Relaxed surfaces of GeSb (R3m)

Miller indices refer to the conventional cell with roughly a = 4.1 Å, c = 34.2 Å. A slab's termination, or an adsorbate's site, needn't be the most stable one. Unless it was free, the lattice is the bulk crystal's, which may come from another functional.

A (0001) slab (3 Ge and 3 Sb atoms), relaxed in RPBE with the first 3 atoms held:
6
Lattice="4.1206 0 0 -2.0603 3.5686 0 0 0 22.9237" pbc="T T F"
Sb 0 0 5.877
Ge 2.06 1.19 7.144
Ge 2.06 1.19 9.652
Sb 0 2.379 10.937
Ge 0 0 13.445
Sb 2.06 1.19 14.745

A (0001) slab with CO2H added as an adsorbate (1 C, 9 Ge, 1 H, 2 O and 9 Sb atoms), relaxed in RPBE with the first 9 atoms held:
22
Lattice="0 7.1372 0 -6.181 3.5686 0 0 0 22.9237" pbc="T T F"
Sb 0 0 5.877
Sb -2.06 3.569 5.877
Sb -4.121 7.137 5.877
Ge -2.06 1.19 7.144
Ge -4.121 4.758 7.144
Ge 0 4.758 7.144
Ge -2.06 1.19 9.652
Ge -4.121 4.758 9.652
Ge 0 4.758 9.652
Sb -4.121 2.385 10.931
Sb -6.177 5.944 10.927
Sb -2.065 5.944 10.927
Ge -1.917 3.473 13.312
Ge -0.143 7.041 13.312
Ge -4.121 7.317 13.34
Sb -4.121 4.758 14.337
Sb -2.043 1.184 14.759
Sb -0.017 4.752 14.759
C -4.121 4.549 16.634
H -4.121 6.465 16.769
O -4.121 3.455 17.139
O -4.121 5.689 17.365

A (0001) slab with CO2H added as an adsorbate (1 C, 9 Ge, 1 H, 2 O and 9 Sb atoms), relaxed in RPBE with the first 9 atoms held:
22
Lattice="0 7.1372 0 -6.181 3.5686 0 0 0 22.9237" pbc="T T F"
Sb 0 0 5.877
Sb -2.06 3.569 5.877
Sb -4.121 7.137 5.877
Ge -2.06 1.19 7.144
Ge -4.121 4.758 7.144
Ge 0 4.758 7.144
Ge -2.06 1.19 9.652
Ge -4.121 4.758 9.652
Ge 0 4.758 9.652
Sb -4.096 2.365 10.93
Sb -0.001 2.409 10.931
Sb -2.085 5.934 10.93
Ge -2.038 3.544 13.326
Ge -4.12 7.113 13.328
Sb -3.8 4.906 14.909
Sb -6.171 7.947 14.928
Sb -2.359 8.476 14.912
Ge -6.17 10.682 15.104
C -6.165 10.655 17.199
O -6.146 4.786 17.722
O -6.175 9.658 17.896
H -6.142 4.693 18.7

A (0001) slab with CO2H added as an adsorbate (1 C, 9 Ge, 1 H, 2 O and 9 Sb atoms), relaxed in RPBE with the first 9 atoms held:
22
Lattice="0 7.1372 0 -6.181 3.5686 0 0 0 22.9237" pbc="T T F"
Sb 0 0 5.877
Sb -2.06 3.569 5.877
Sb -4.121 7.137 5.877
Ge -2.06 1.19 7.144
Ge -4.121 4.758 7.144
Ge 0 4.758 7.144
Ge -2.06 1.19 9.652
Ge -4.121 4.758 9.652
Ge 0 4.758 9.652
Sb -0.006 2.376 10.938
Sb -2.063 5.954 10.927
Sb -4.116 9.51 10.927
Ge -5.952 3.476 13.327
Ge -2.026 3.813 13.327
Ge -4.257 7.058 13.294
Sb -2.03 1.207 14.244
Sb -4.085 4.793 14.77
Sb -6.133 8.341 14.77
O -2.486 8.081 16.322
O -0.578 2.045 16.916
C -1.614 1.447 17.183
H -1.939 1.26 18.229

A (0001) slab with CO2H added as an adsorbate (1 C, 9 Ge, 1 H, 2 O and 9 Sb atoms), relaxed in RPBE with the first 9 atoms held:
22
Lattice="0 7.1372 0 -6.181 3.5686 0 0 0 22.9237" pbc="T T F"
Sb 0 0 5.877
Sb -2.06 3.569 5.877
Sb -4.121 7.137 5.877
Ge -2.06 1.19 7.144
Ge -4.121 4.758 7.144
Ge 0 4.758 7.144
Ge -2.06 1.19 9.652
Ge -4.121 4.758 9.652
Ge 0 4.758 9.652
Sb -4.095 2.366 10.93
Sb -0.001 2.408 10.931
Sb -2.087 5.935 10.93
Ge -2.053 3.57 13.335
Ge -4.094 7.135 13.338
Sb -2.366 1.38 14.944
Sb -3.779 4.948 14.95
Sb -6.164 7.98 14.896
Ge -6.163 3.584 15.032
O -6.171 10.429 16.976
O -6.132 5.516 17.485
C -6.155 4.331 17.8
H -6.164 4 18.861

A (0001) slab with CO2H added as an adsorbate (1 C, 9 Ge, 1 H, 2 O and 9 Sb atoms), relaxed in RPBE with the first 9 atoms held:
22
Lattice="0 7.1372 0 -6.181 3.5686 0 0 0 22.9237" pbc="T T F"
Sb 0 0 5.877
Sb -2.06 3.569 5.877
Sb -4.121 7.137 5.877
Ge -2.06 1.19 7.144
Ge -4.121 4.758 7.144
Ge 0 4.758 7.144
Ge -2.06 1.19 9.652
Ge -4.121 4.758 9.652
Ge 0 4.758 9.652
Sb -0.004 2.377 10.923
Sb -2.064 5.945 10.93
Sb -4.125 9.514 10.923
Ge -1.82 3.441 13.382
Ge -4.112 7.413 13.382
Sb -3.912 4.881 14.448
Ge -0.055 7.108 14.93
Sb -2.335 1.397 15.172
Sb -6.141 7.989 15.17
O -3.805 4.942 16.736
O -5.78 3.803 16.976
C -4.744 4.401 17.405
H -4.641 4.462 18.506

A (0001) slab (9 Ge and 9 Sb atoms), relaxed in RPBE with the first 9 atoms held:
18
Lattice="0 7.1372 0 -6.181 3.5686 0 0 0 22.9237" pbc="T T F"
Sb 0 0 5.877
Sb -2.06 3.569 5.877
Sb -4.121 7.137 5.877
Ge -2.06 1.19 7.144
Ge -4.121 4.758 7.144
Ge 0 4.758 7.144
Ge -2.06 1.19 9.652
Ge -4.121 4.758 9.652
Ge 0 4.758 9.652
Sb -0.002 2.378 10.939
Sb -2.063 5.945 10.94
Sb -4.124 9.516 10.94
Ge -4.066 7.168 13.446
Ge -6.129 3.6 13.458
Ge -2.007 3.598 13.458
Sb -2.01 1.218 14.772
Sb -4.068 4.792 14.77
Sb -6.125 8.356 14.77
